Relaxed surfaces of Cs2Te (Pnma)

Miller indices refer to the conventional cell with roughly a = 8.9 Å, b = 5.8 Å, c = 11.3 Å. A slab's termination, or an adsorbate's site, needn't be the most stable one. Unless it was free, the lattice is the bulk crystal's, which may come from another functional.

A (100) slab (16 Cs and 8 Te atoms), relaxed in r2SCAN+rVV10:
24
Lattice="5.9911 0 0 0 11.3105 0 0 0 32.1418" pbc="T T F"
Cs 1.498 2.068 7.739
Cs 1.498 6.551 8.417
Te 4.493 4.215 9.158
Te 1.498 10.056 9.566
Cs 4.493 0.649 10.424
Cs 4.493 7.691 11.16
Cs 1.498 3.424 11.842
Cs 1.498 10.433 13.35
Te 1.498 6.754 13.65
Te 4.493 1.246 14.132
Cs 4.493 4.858 14.702
Cs 4.493 9.063 15.768
Cs 1.498 2.248 16.374
Cs 1.498 6.452 17.44
Te 1.498 10.064 18.009
Te 4.493 4.556 18.492
Cs 4.493 0.877 18.792
Cs 4.493 7.886 20.3
Cs 1.498 3.62 20.982
Cs 1.498 10.662 21.718
Te 4.493 1.254 22.576
Te 1.498 7.096 22.984
Cs 4.493 4.76 23.724
Cs 4.493 9.242 24.403
